Relaxed surfaces of HfZrO4 (P21/c)

Miller indices refer to the conventional cell with roughly a = 10.1 Å, b = 5.3 Å, c = 5.1 Å, beta = 90.0°. A slab's termination, or an adsorbate's site, needn't be the most stable one. Unless it was free, the lattice is the bulk crystal's, which may come from another functional.

A (211) slab (16 Hf, 64 O and 16 Zr atoms), relaxed in r2SCAN:
96
Lattice="7.3057 0 0 -0.2137 12.4402 0 0 0 26.3826" pbc="T T F"
O 4.191 8.821 7.563
O 3.492 1.424 7.833
O 1.394 7.532 7.792
O 2.282 11.051 7.849
O 6.315 4.57 8.007
O 6.014 11.269 8.006
O 2.58 4.821 8.114
O 0.653 1.582 8.495
O 6.049 7.035 8.513
Hf 0.6 5.907 8.59
Zr 3.966 12.135 8.584
Zr 2.529 8.902 8.671
Zr 5.783 9.187 8.674
Hf 2.516 2.874 8.816
Zr 0.603 11.872 8.759
Hf 4.533 5.653 8.854
Hf 6.412 2.83 9.103
O 0.574 9.781 9.303
O 4.405 3.574 9.399
O 5.426 0.986 9.73
O 0.776 3.892 9.707
O 3.36 7.103 9.687
O 4.279 10.231 9.689
O 2.346 12.363 10.01
O 0.665 6.567 10.469
O 7.046 11.729 10.722
O 5.245 5.462 10.767
O 6.052 8.74 10.774
O 2.677 2.49 10.885
O 2.424 9.083 10.989
O 6.311 2.866 11.185
O 2.596 4.92 11.549
Zr 0.523 9.894 11.465
Hf 4.306 3.72 11.616
Zr 2.426 6.981 11.626
Hf 6.152 0.721 11.674
Zr 4.398 9.77 11.729
Hf 0.953 3.587 11.818
Hf 2.766 0.59 11.895
Zr 6.339 6.836 11.874
O 4.281 11.829 11.944
O 0.797 1.469 12.27
O 4.399 7.617 12.35
O 4.437 1.822 12.568
O 0.759 7.982 12.581
O 1.583 11.254 12.64
O 7.17 5.053 12.694
O 6.152 10.097 12.903
O 4.474 4.493 13.479
O 1.737 3.336 13.742
O 3.456 9.537 13.688
O 6.403 0.328 13.814
O 2.561 6.608 13.802
O 6.227 6.973 14.032
O 2.737 0.681 14.113
O 6.345 2.761 14.439
Hf 0.768 1.56 14.487
Zr 4.287 7.755 14.509
Hf 2.368 11.003 14.564
Hf 4.688 1.429 14.709
Zr 6.228 4.82 14.653
Zr 0.894 7.61 14.757
O 0.724 9.67 14.833
Hf 6.32 10.87 14.766
Zr 2.798 4.697 14.918
O 4.315 11.725 15.198
O 0.896 5.508 15.394
O 0.644 12.1 15.498
O 4.574 5.85 15.609
O 5.382 9.129 15.616
O 3.58 2.862 15.661
O 2.656 8.024 15.914
O 0.975 2.227 16.373
O 5.414 1.164 16.653
O 6.347 4.359 16.694
O -0.039 7.487 16.696
O 2.544 10.698 16.676
O 6.221 11.016 16.983
O 2.746 4.809 17.08
Hf 4.214 11.76 17.28
Hf 6.093 8.937 17.529
Zr 2.717 2.719 17.623
Hf 0.804 11.716 17.567
Zr 4.844 5.404 17.709
Zr 0.792 5.688 17.712
Zr 6.66 2.456 17.798
Hf 2.72 8.683 17.793
O 2.881 0.568 17.888
O 4.578 7.556 17.87
O 0.741 9.769 18.269
O 4.612 3.321 18.376
O 4.311 10.02 18.375
O 0.042 0.726 18.55
O 1.039 3.539 18.534
O 1.927 7.058 18.591
O 6.435 5.769 18.82

A (21-1) slab (16 Hf, 64 O and 16 Zr atoms), relaxed in r2SCAN:
96
Lattice="7.3057 0 0 0.2606 12.4117 0 0 0 26.328" pbc="T T F"
O 6.548 4.919 7.575
O 4.643 2.726 7.841
O 3.779 6.168 7.757
O 5.919 12.313 7.769
O 1.389 9.131 7.943
O 1.063 2.49 7.993
O 4.975 8.905 8.034
O 3.022 12.206 8.444
O 1.123 6.643 8.481
Zr 2.988 7.786 8.548
Hf 6.313 1.63 8.569
Hf 2.954 1.895 8.742
Hf 0.832 4.528 8.676
Hf 4.897 4.806 8.67
Zr 4.921 10.862 8.736
Zr 6.896 8.031 8.796
Zr 1.481 10.894 9.018
O 2.923 3.975 9.288
O 6.791 10.123 9.352
O 3.159 9.844 9.63
O 0.206 0.353 9.705
O 6.64 3.493 9.686
O 5.687 6.609 9.678
O 4.704 1.374 9.951
O 3.017 7.146 10.468
O 2.117 2.013 10.673
O 0.322 8.22 10.728
O 1.092 4.993 10.754
O 5.057 11.21 10.841
O 4.778 4.63 10.975
O 1.378 10.856 11.118
Hf 2.865 3.848 11.446
O 4.968 8.759 11.502
Zr 0.97 0.587 11.639
Hf 4.776 6.723 11.602
Zr 6.68 9.977 11.583
Hf 6.746 3.975 11.716
Hf 1.391 6.873 11.849
Zr 3.315 10.107 11.77
Zr 4.884 0.709 11.856
O 6.603 1.939 11.936
O 3.173 12.229 12.243
O 6.748 6.112 12.324
O 6.814 11.892 12.532
O 3.894 2.504 12.624
O 3.111 5.73 12.562
O 2.192 8.653 12.675
O 1.202 3.629 12.852
O 6.815 9.216 13.476
O 5.825 4.191 13.653
O 4.123 10.34 13.704
O 1.203 0.953 13.797
O 4.907 7.115 13.766
O 1.269 6.732 14.004
O 4.844 0.615 14.085
O 1.415 10.906 14.392
Hf 6.627 5.971 14.479
Zr 3.134 12.135 14.472
Zr 4.703 2.737 14.558
Hf 1.271 8.869 14.612
Zr 1.337 2.868 14.745
Hf 3.241 6.121 14.726
Zr 7.047 12.257 14.689
O 3.049 4.085 14.826
Hf 5.153 8.996 14.882
O 6.639 1.989 15.21
O 3.239 8.215 15.353
O 2.96 1.634 15.487
O 0.389 4.624 15.6
O 6.925 7.851 15.574
O 5.9 10.831 15.655
O 5 5.698 15.86
O 3.313 11.47 16.377
O 0.245 0.079 16.623
O 2.33 6.236 16.65
O 1.378 9.351 16.642
O 4.858 3 16.698
O 1.226 2.722 16.976
O 5.094 8.869 17.04
Zr 6.537 1.95 17.31
Zr 1.122 4.814 17.532
Zr 3.096 1.983 17.592
Hf 5.063 10.95 17.586
Hf 3.12 8.039 17.658
Hf 7.185 8.316 17.652
Zr 5.029 5.058 17.78
O 6.894 6.201 17.847
Hf 1.704 11.214 17.759
O 4.995 0.638 17.884
O 3.043 3.939 18.294
O 6.954 10.355 18.335
O 6.628 3.713 18.385
O 3.375 10.119 18.487
O 2.098 0.531 18.559
O 4.238 6.676 18.571
O 1.47 7.925 18.754

A (110) slab (12 Hf, 48 O and 12 Zr atoms), relaxed in r2SCAN:
72
Lattice="5.0814 0 0 0.0337 11.342 0 0 0 28.1901" pbc="T T F"
O 0.531 2.159 7.382
O 2.46 7.614 7.486
Zr 4.308 3.428 8.131
Hf 1.434 9.198 8.071
O 2.609 10.874 8.17
O 0.119 5.245 8.292
O 0.139 10.868 8.283
O 2.705 4.841 8.452
O 4.752 8.486 8.735
Zr 3.728 6.67 8.751
Hf 1.297 1.054 8.878
O 3.068 2.165 9.084
Hf 3.915 10.321 9.739
O 0.354 2.991 9.856
O 2.157 9.05 9.891
Zr 1.365 4.849 10.038
O 0.029 6.456 10.519
O 2.587 6.53 10.535
O 0.053 0.523 10.616
O 2.578 0.393 10.786
Hf 3.776 2.116 11.106
O 3.144 4.066 11.052
Zr 1.248 7.993 11.44
O 4.548 9.168 11.378
O 0.663 4.651 12.141
Zr 3.861 5.719 12.156
Hf 1.245 0.269 12.45
O 1.926 9.68 12.549
O 2.5 1.995 12.766
O 5.053 2.068 12.859
O 2.544 7.253 12.976
O 5.077 7.316 13.103
O 4.483 11.015 13.341
Zr 3.817 9.063 13.372
Hf 1.288 3.545 13.707
O 3.183 4.584 13.73
O 1.898 0.275 14.46
Hf 3.793 1.314 14.483
O 0.632 5.186 14.849
Zr 1.298 7.138 14.819
O 0.038 8.885 15.087
O 2.571 8.947 15.215
O 0.028 2.791 15.331
O 2.582 2.864 15.424
O 3.189 6.521 15.641
Hf 3.836 4.59 15.74
O 4.419 0.208 16.049
Zr 1.255 10.482 16.035
O 0.567 7.033 16.812
Zr 3.867 8.207 16.75
O 1.938 0.793 17.138
Hf 1.305 2.743 17.084
O 2.503 4.465 17.404
O 5.028 4.336 17.574
O 2.528 9.671 17.655
O 5.086 9.745 17.671
Zr 3.717 0.009 18.152
O 4.727 1.867 18.334
O 2.959 7.15 18.299
Hf 1.2 5.88 18.452
O 2.014 2.693 19.106
Hf 3.785 3.805 19.312
Zr 1.387 9.53 19.44
O 0.363 7.714 19.455
O 2.376 0.017 19.738
O 4.977 5.333 19.907
O 4.996 10.956 19.898
O 2.506 5.327 20.02
Zr 0.773 1.431 20.06
Hf 3.681 7.003 20.119
O 2.655 8.587 20.704
O 4.55 2.7 20.809

A (31-1) slab (20 Hf, 80 O and 20 Zr atoms), relaxed in r2SCAN:
120
Lattice="7.3057 0 0 -3.2736 14.8499 0 0 0 28.2048" pbc="T T F"
O -1.96 8.971 7.278
O 1.501 8.396 7.461
O 3.757 6.52 7.732
O -0.373 6.089 7.905
Zr -0.405 8.25 8.13
Zr 3.393 8.565 8.06
O 4.708 3.393 8.388
O 1.087 3.085 8.569
O 3.216 10.51 8.665
O 5.59 0.582 8.829
Hf 4.879 5.55 8.929
Hf 0.953 5.08 8.965
Hf 6.315 2.346 9.323
Hf 3.041 2.662 9.474
O 5.558 7.473 9.542
O 2.741 0.599 9.579
O 2.97 4.817 9.629
O -2.058 12.352 9.701
O 1.232 12.215 9.772
O 0.21 9.344 9.922
O -0.648 4.424 9.992
O 2.985 8.148 10.088
Zr 1.337 14.203 10.123
Zr 3.326 11.367 10.348
Zr -2.082 14.277 10.422
Zr -0.531 11.23 10.569
O 0.174 1.381 10.694
O 4.703 2.41 10.718
O 1.075 6.172 10.717
O 4.949 10.03 10.812
O 3.232 13.564 10.763
O 4.774 5.784 11.146
O 2.087 3.217 11.274
Hf 4.736 8.092 11.302
O -0.403 13.408 11.267
Hf 1.376 8.357 11.386
Hf 2.856 5.196 11.768
O 2.063 10.262 11.778
Hf -0.569 5.397 11.934
O 4.808 0.105 12.109
O -0.539 7.597 12.1
O 3.065 7.262 12.415
O -0.726 3.419 12.53
O -2.177 14.695 12.466
Zr 0.958 2.042 12.55
O -0.502 10.915 12.558
Zr 4.904 2.158 12.749
O 4.077 12.039 12.656
O 3.865 4.059 13.119
O 1.187 5.242 13.104
Zr 3.154 13.832 13.056
O 2.908 1.409 13.276
O 4.884 8.847 13.334
O 1.403 12.723 13.293
Zr -0.235 14.09 13.269
O 6.557 1.122 13.642
O 1.288 8.588 13.583
O 5.814 5.964 13.758
Hf 1.261 10.752 13.765
Hf -2.181 10.925 13.943
Hf -0.642 7.883 14.261
Hf 3.222 8.056 14.44
O -1.331 12.844 14.447
O 1.199 2.836 14.563
O 3.195 10.22 14.622
O 4.849 2.549 14.929
Zr 4.718 4.718 14.936
O 3.08 6.085 14.912
O -0.401 9.961 14.871
Zr 1.329 4.976 15.149
O 3.296 13.566 15.101
O 0.618 14.749 15.086
Zr 2.853 1.8 15.456
O 0.406 6.769 15.549
O 4.985 7.893 15.647
O 1.177 0.539 15.675
Zr 6.799 1.916 15.655
O -0.646 4.113 15.739
O 1.418 11.546 15.79
O 2.949 3.853 16.096
O -2.284 11.21 16.105
Hf -2.254 13.411 16.271
O 2.42 8.545 16.427
Hf 1.627 13.612 16.436
Hf 3.107 10.451 16.819
O 5.67 0.741 16.931
O 4.886 5.4 16.938
Hf -0.253 10.716 16.902
O -0.291 13.024 17.059
O 1.251 5.244 17.442
O -0.466 8.778 17.393
O 3.054 1.548 17.487
O 0.277 2.577 17.511
O 3.408 12.636 17.488
Zr 5.014 7.578 17.636
Zr -0.741 4.531 17.782
Zr 1.157 7.441 17.856
Zr 3.146 4.605 18.082
O 1.498 10.66 18.117
O -2.175 14.384 18.213
O 4.273 9.464 18.283
O 3.251 6.593 18.433
O -0.764 6.455 18.504
O 5.015 3.359 18.626
O 1.513 13.99 18.576
Hf 4.716 1.296 18.73
O -1.074 11.334 18.663
Hf 1.442 1.612 18.882
Hf 3.53 13.728 19.24
Hf -0.396 13.258 19.276
O 2.167 3.376 19.376
O 1.267 8.298 19.54
O 6.669 0.873 19.636
O 3.048 0.565 19.816
Zr 1.09 10.243 20.145
Zr 4.888 10.558 20.075
O -2.449 12.719 20.3
O 0.726 12.288 20.473
O 2.982 10.412 20.744
O -0.862 9.837 20.927

A (111) slab (12 Hf, 48 O and 12 Zr atoms), relaxed in r2SCAN:
72
Lattice="7.3057 0 0 3.5577 10.7049 0 0 0 26.776" pbc="T T F"
O 7.978 5.132 7.558
O 5.203 3.945 8.146
Zr 2.344 5.711 8.627
Zr 6.38 5.463 8.704
O 4.34 6.521 8.801
O 2.516 3.745 9.047
O 2.764 1.275 9.156
O 6.35 1.546 9.219
O 8.144 6.971 9.184
Hf 4.395 2.683 9.407
Hf 0.981 2.49 9.705
O 3.433 8.982 9.79
O 7.127 4.129 10.113
Hf 9.812 10.596 10.445
O 8.004 9.375 10.572
O 2.599 6.042 10.692
O 6.19 6.448 10.726
Hf 6.422 10.665 10.725
O 0.858 0.715 10.81
Zr 4.27 7.442 10.761
O 4.53 1.181 11.015
O 4.453 3.896 10.999
Zr 8.186 7.337 11.171
O 1.713 2.906 11.586
O 5.467 8.998 11.664
Zr 6.179 4.658 12.019
O 9.888 8.053 12.229
Zr 2.824 4.548 12.287
O 6.43 0.115 12.519
O 6.368 2.635 12.525
O 8.182 5.439 12.453
O 4.527 5.852 12.62
O 2.761 0.531 12.707
Hf 0.767 1.521 12.899
Hf 4.728 1.454 13.129
O 7.254 7.653 13.2
O 3.61 3.052 13.576
Hf 6.135 9.251 13.647
Hf 10.097 9.184 13.877
O 8.102 10.174 14.069
O 6.337 4.853 14.156
O 2.681 5.266 14.323
O 4.495 8.07 14.251
O 4.433 10.59 14.257
O 0.976 2.652 14.547
Zr 8.039 6.157 14.489
Zr 4.684 6.047 14.757
O 5.396 1.707 15.112
O 9.151 7.799 15.19
Zr 2.677 3.368 15.605
O 6.41 6.809 15.777
O 6.334 9.524 15.761
Zr 6.594 3.263 16.015
O 10.005 9.989 15.966
Hf 4.441 0.04 16.051
O 4.673 4.256 16.05
O 8.265 4.663 16.084
O 2.859 1.33 16.204
Hf 1.051 0.109 16.331
O 3.736 6.576 16.663
O 7.431 1.723 16.986
Hf 9.883 8.215 17.071
Hf 6.469 8.022 17.369
O 2.719 3.734 17.592
O 4.513 9.158 17.557
O 8.099 9.43 17.62
O 8.347 6.96 17.729
O 6.523 4.184 17.975
Zr 8.52 4.994 18.149
Zr 4.484 5.242 18.072
O 5.66 6.76 18.63
O 2.886 5.573 19.218

A (110) slab (12 Hf, 48 O and 12 Zr atoms), relaxed in r2SCAN:
72
Lattice="5.0814 0 0 0.0337 11.342 0 0 0 28.2225" pbc="T T F"
O 2.073 6.642 7.376
O 0.097 0.677 7.526
Zr 1.147 2.27 8.049
O 5.063 3.963 8.157
Hf 3.332 7.917 8.183
O 2.462 3.967 8.268
O 2.45 9.74 8.32
O 4.939 9.288 8.5
O 2.923 1.578 8.733
Zr 1.27 5.512 8.838
Hf 3.932 11.112 8.795
O 4.569 6.628 9.073
Zr 3.749 3.426 9.749
O 0.457 2.161 9.916
O 2.222 7.509 9.856
Hf 1.216 9.337 10.062
O 2.556 10.931 10.544
O 2.507 4.999 10.606
O 5.078 11.005 10.559
O 5.067 4.848 10.786
Zr 3.885 6.58 11.122
O 4.555 8.544 11.083
O 3.081 2.269 11.411
Hf 1.308 1.111 11.469
O 1.942 9.123 12.138
Hf 3.802 10.192 12.167
Zr 1.312 4.7 12.459
O 0.62 2.767 12.574
O 0.066 6.435 12.79
O 2.593 6.511 12.876
O 0.01 0.359 12.997
O 2.558 0.422 13.128
Hf 3.829 2.154 13.39
O 3.21 4.101 13.359
Zr 1.279 8.017 13.708
O 4.433 9.06 13.733
O 0.682 4.711 14.489
Zr 3.836 5.755 14.515
Hf 1.252 0.275 14.833
O 1.905 9.671 14.863
O 2.523 2.007 15.094
O 5.071 2.071 15.225
O 2.522 7.26 15.346
O 5.049 7.337 15.432
O 4.495 11.004 15.649
Zr 3.803 9.072 15.763
Hf 1.313 3.58 16.056
O 3.173 4.648 16.084
O 2.001 0.161 16.812
Hf 3.773 1.319 16.754
O 0.56 5.228 17.14
Zr 1.23 7.191 17.101
O 0.048 8.923 17.436
O 2.608 8.772 17.616
O 0.037 2.767 17.663
O 2.559 2.84 17.679
Hf 3.899 4.434 18.16
O 4.624 0.268 18.306
O 2.893 6.263 18.367
Zr 1.366 10.345 18.474
O 0.546 7.144 19.149
Hf 1.183 2.659 19.427
Zr 3.845 8.259 19.384
O 2.158 0.852 19.49
O 0.176 4.483 19.723
O 2.665 4.031 19.903
Hf 1.783 5.854 20.039
O 2.654 9.804 19.954
O 0.052 9.808 20.065
Zr 3.935 0.159 20.173
O 4.984 1.752 20.697
O 3.042 7.129 20.847

A (411) slab (20 Hf, 80 O and 20 Zr atoms), relaxed in r2SCAN:
120
Lattice="7.3057 0 0 -0.4509 17.75 0 0 0 26.7967" pbc="T T F"
O 4.212 16.597 7.674
O 4.42 7.292 7.894
O 2.6 1.089 8.55
O 2.532 9.646 8.649
O 6.236 1.247 8.835
O 1.986 5.759 8.865
O 6.072 9.924 8.909
O 2.7 14.603 8.882
Zr 2.526 16.512 8.888
Zr 5.649 16.96 8.901
Hf 2.733 7.621 8.992
Hf 5.868 7.94 9.016
O 0.448 17.019 9.283
O 3.719 3.688 9.448
O 0.62 8.15 9.484
O 4.853 12.458 9.476
Zr 4.233 1.837 9.611
O 0.29 13.609 9.621
Zr 0.948 1.475 9.733
Hf 4.09 10.684 9.696
Hf 0.76 10.28 9.828
O 2.242 11.684 9.996
O 0.612 3.503 10.143
O 4.033 17.417 10.09
O 4.297 8.442 10.161
Hf 2.383 4.777 10.486
O 6.19 6.498 10.526
Zr 2.045 13.653 10.533
O 5.827 15.649 10.544
Zr 6.05 13.285 10.808
O 2.573 1.541 11.037
O 2.563 6.896 11.016
O 2.211 15.958 10.972
Hf 6.304 4.467 11.123
O 6.886 11.341 11.125
O 5.414 2.567 11.197
O 7.242 0.6 11.403
O 1.468 9.432 11.54
O 4.318 5.16 11.635
Hf 0.571 7.518 11.684
O 4.208 10.653 11.68
O 4.159 14.045 11.67
Zr 0.285 16.374 11.66
O 0.705 5.379 11.934
Zr 4.188 16.156 11.862
Hf 4.465 7.296 11.951
O 6.149 8.625 12.007
O 0.523 14.327 12.069
O 4.466 0.317 12.707
O 2.317 12.546 12.667
O 2.588 3.587 12.771
Hf 6.105 1.613 12.899
Zr 5.961 10.567 12.928
O 5.987 12.776 13.014
Hf 2.805 1.524 13.077
O 6.339 3.886 13.091
Zr 2.568 10.421 13.111
O 5.926 16.212 13.089
O 3.385 8.405 13.196
O 1.29 17.356 13.189
O 5.327 6.412 13.607
O 3.233 15.363 13.601
O 0.729 2.132 13.705
Hf 4.264 4.493 13.719
O 0.691 7.555 13.707
Zr 4.049 13.346 13.685
O 0.631 10.992 13.782
Hf 0.963 4.404 13.897
Zr 0.657 13.2 13.869
O 4.481 2.43 14.026
O 2.603 5.7 14.09
O 4.3 11.221 14.13
O 6.094 9.44 14.728
O 0.469 15.143 14.789
Hf 2.152 16.472 14.846
O 6.363 0.638 14.863
Zr 2.43 7.611 14.935
Zr 6.332 7.393 15.137
O 2.459 9.722 15.127
O 2.409 13.115 15.116
Hf 6.047 16.25 15.112
O 2.751 0.858 15.162
O 5.149 14.335 15.257
O 7.132 5.418 15.394
O 1.654 3.451 15.6
Hf 0.765 1.55 15.674
O -0.268 12.427 15.672
O 4.495 4.476 15.76
O 4.406 7.81 15.824
O 4.055 16.872 15.781
Zr 0.567 10.482 15.988
Hf 4.686 1.24 16.311
O 0.791 8.119 16.252
Zr 4.573 10.114 16.263
O 0.427 17.269 16.271
O 2.321 15.325 16.636
O 6.457 2.514 16.654
O 2.585 6.35 16.707
O 4.376 12.084 16.801
Hf 5.858 13.488 16.969
Zr 6.12 4.542 17.063
Hf 2.527 13.084 17.101
Zr 2.835 4.18 17.186
O 6.327 10.158 17.175
O 3.349 2.329 17.349
O 1.765 11.31 17.321
O 5.997 15.618 17.313
O 6.169 6.748 17.513
Hf 0.749 15.828 17.781
Hf 3.885 16.147 17.805
O 5.083 0.258 17.932
Zr 0.969 6.807 17.895
Zr 4.091 7.255 17.909
O 3.917 9.164 17.915
O 0.546 13.843 17.888
O 0.833 4.77 17.961
O 4.086 14.122 18.148
O 4.469 4.928 18.247
O 2.197 16.476 18.902
O 2.406 7.17 19.123

A (41-1) slab (20 Hf, 80 O and 20 Zr atoms), relaxed in r2SCAN:
120
Lattice="7.3057 0 0 0.4978 17.7101 0 0 0 26.7437" pbc="T T F"
O 7.035 11.831 7.702
O 6.766 3.366 7.779
O 5.001 9.626 8.537
O 4.884 0.995 8.585
O 1.133 0.74 8.816
O 4.354 4.938 8.764
O 1.297 9.453 8.834
Zr 0.927 2.731 8.903
Zr 5.082 3.038 8.896
Hf 1.167 11.473 8.92
Hf 5.361 11.891 8.905
O 5.526 13.805 8.912
O 3.27 11.423 9.212
O 2.979 2.51 9.428
O 6.199 6.982 9.381
O 7.714 15.908 9.466
Hf 6.612 8.865 9.598
O 3.118 14.821 9.634
Hf 3.322 9.243 9.701
Zr 6.953 17.68 9.655
Zr 3.102 0.359 9.778
O 2.971 7.238 10.037
O 5.095 16.674 9.982
O 6.657 2.233 10.071
O 6.873 11.014 10.109
Zr 4.765 5.929 10.375
O 1.229 4.176 10.454
Hf 4.865 14.738 10.534
O 1.356 12.778 10.55
Hf 1.585 15.108 10.828
O 4.912 3.796 10.924
Zr 1.333 6.244 11.025
O 4.962 9.105 10.985
O 5.025 12.428 10.981
O 2.374 17.058 11.11
O 0.451 8.176 11.184
O 2.359 10.087 11.356
O 3.825 1.228 11.504
Zr 2.914 3.17 11.622
O 6.669 5.527 11.589
O 6.535 0.051 11.668
Hf 3.096 12.055 11.673
O 6.986 14.373 11.665
O 3.055 5.331 11.829
Zr 6.803 3.381 11.886
Hf 7.004 12.281 11.86
O 1.197 2.029 11.968
O 3.349 14.086 12.071
O 5.14 15.871 12.644
O 4.932 7.091 12.749
O 6.803 10.401 12.713
Hf 0.976 0.12 12.892
Zr 1.159 9.099 12.904
O 1.383 6.802 13.026
O 1.507 15.632 13.005
Hf 4.902 0.271 13.069
Zr 5.148 9.16 13.055
O 1.444 12.171 13.065
O 5.694 2.288 13.154
O 4.069 11.098 13.196
O 0.39 4.253 13.547
O 6.072 13.063 13.589
O 3.016 3.18 13.678
Zr 6.618 6.191 13.689
O 3.077 8.549 13.718
Hf 6.863 15.08 13.674
O 3.451 17.429 13.738
Zr 3.3 6.252 13.84
Hf 3.483 15.231 13.852
O 4.962 4.95 14.031
O 6.834 8.26 13.994
O 7.123 17.19 14.1
O 1.11 1.265 14.672
O 3.263 13.322 14.776
Hf 4.761 3.07 14.884
O 1.405 10.02 14.915
Zr 4.962 11.97 14.857
O 4.779 0.978 15.079
Hf 1.363 3.296 15.071
Zr 1.546 12.181 15.121
O 5.23 15.3 15.076
O 5.096 9.823 15.154
O 0.634 14.122 15.239
O 2.1 5.264 15.388
O 4.008 7.175 15.56
O 2.584 16.003 15.633
Zr 3.127 9.107 15.719
O 6.74 2.923 15.763
O 6.804 6.246 15.758
O 6.853 11.555 15.819
Hf 2.874 0.243 15.916
Hf 6.9 0.613 16.21
O 3.103 2.573 16.193
O 3.23 11.175 16.29
Zr 7 9.422 16.369
O 4.892 4.336 16.635
O 1.489 8.113 16.707
O 5.109 13.118 16.672
O 7.168 16.387 16.762
Hf 1.138 6.108 17.043
Zr 1.358 14.992 16.965
O 1.342 0.53 17.109
Hf 5.153 6.486 17.146
Zr 5.31 15.381 17.088
O 1.48 12.841 17.315
O 4.549 17.153 17.277
O 5.566 8.369 17.363
O 1.19 3.928 17.532
O 6.239 1.546 17.832
Hf 6.404 3.459 17.838
Hf 3.292 3.877 17.824
Zr 6.683 12.313 17.848
Zr 3.533 12.62 17.841
O 3.163 5.898 17.909
O 3.327 14.611 17.927
O 7.411 10.413 17.979
O 6.764 5.725 18.207
O 6.881 14.356 18.159
O 4.73 3.519 19.042
O 4.999 11.985 18.964

A (311) slab (20 Hf, 80 O and 20 Zr atoms), relaxed in r2SCAN with the first 48 atoms held:
120
Lattice="7.3057 0 0 3.3205 14.8856 0 0 0 28.4405" pbc="T T F"
Zr 6.571 1.856 11.792
Zr 8.064 4.953 12.134
O 3.435 14.843 12.234
Zr 4.667 4.771 12.301
O 2.666 9.991 12.432
O 4.64 2.546 12.451
O 1.005 2.857 12.763
O 6.305 10.294 12.785
O 8.03 14.171 12.85
O 4.52 6.74 12.877
Hf 6.176 8.132 12.889
O 5.29 12.947 12.889
Hf 2.79 7.942 13.063
Hf 4.326 11.06 13.329
O 6.391 4.831 13.543
O 1.825 6.056 13.504
Hf 8.245 10.87 13.504
O 9.901 12.262 13.515
O 2.79 1.259 13.629
O 8.117 8.708 13.607
O 6.461 1.57 13.942
O 4.449 9.011 13.961
Zr 9.755 14.232 14.091
O 3.68 4.159 14.159
Zr 6.358 14.049 14.258
Zr 4.529 2.261 14.6
O 7.207 12.151 14.7
Zr 1.132 2.078 14.767
O 6.438 7.299 14.898
O 4.426 14.74 14.916
O 4.776 0.165 15.229
O 0.985 4.047 15.343
O 2.77 7.602 15.251
O 4.496 11.479 15.316
Hf 2.642 5.44 15.355
O 9.062 10.254 15.355
Hf 6.561 5.25 15.529
Hf 8.097 8.368 15.795
O 2.857 2.139 16.009
O 5.597 3.363 15.97
Hf 4.711 8.178 15.969
O 6.367 9.57 15.981
O 4.582 6.015 16.073
O 9.882 13.453 16.095
O 8.221 6.319 16.426
O 6.247 13.763 16.408
O 7.452 1.467 16.625
Zr 6.22 11.539 16.557
O 4.441 13.028 7.141
O 6.55 0.591 7.564
O 2.784 0.896 7.779
O 1.587 3.511 7.956
O 4.439 4.725 8.03
Hf 10.05 13.473 8.2
Hf 5.889 13.824 8.159
Hf 0.8 1.78 8.418
O 9.376 11.599 8.354
Hf 4.792 1.372 8.606
O 6.275 2.822 8.617
O 7.956 14.08 8.569
O 2.528 6.771 8.725
O 6.256 6.98 8.942
Zr 2.782 4.566 9.143
Zr 6.034 4.837 9.202
O 3.628 9.462 9.232
O 4.309 14.472 9.22
Zr 4.235 7.641 9.641
O 3.621 2.62 9.755
Zr 8.172 7.379 9.811
O 6.221 12.58 9.84
O 7.934 9.528 9.949
O 8.128 5.272 9.962
Hf 2.423 10.777 10.095
O 9.865 13.049 10.316
O 5.476 0.738 10.418
O 0.909 1.98 10.399
O 4.522 5.616 10.398
Hf 6.324 10.623 10.715
Hf 7.892 13.722 10.872
O 2.851 0.016 11.012
O 5.449 8.744 11.036
O 2.577 7.607 11.097
O 4.353 11.396 11.11
Hf 4.47 13.55 11.116
O 6.302 3.963 11.169
O 2.67 4.251 11.462
O 7.98 11.658 11.467
Zr 2.677 2.071 11.597
O 7.26 6.88 11.711
Zr 2.816 11.423 16.696
Zr 4.372 14.539 17.191
O 2.823 4.684 17.317
O 3.596 9.454 17.264
O 8.211 11.898 17.38
Zr 8.367 14.272 17.47
O 6.485 4.929 17.66
Hf 6.369 2.777 17.773
O 5.46 7.512 17.819
O 8.293 8.561 17.803
O 4.597 12.227 17.784
O 4.835 1.431 17.863
Hf 2.984 2.482 17.975
Hf 4.479 5.596 18.139
O 2.163 0.792 18.416
Hf 8.369 5.463 18.372
O 10.109 14.361 18.425
O 6.407 10.515 18.485
O 0.996 3.442 18.652
O 4.596 3.711 18.861
O 2.896 6.683 18.972
Zr 2.624 8.799 19.09
O 7.646 13.515 19.227
Zr 6.664 8.416 19.262
O 2.663 11.037 19.264
Zr 7.897 11.648 19.522
Zr 4.776 11.141 19.584
O 7.326 6.587 19.658
O 4.639 9.124 19.937
O 8.29 9.294 20.211
O 6.211 11.688 20.746
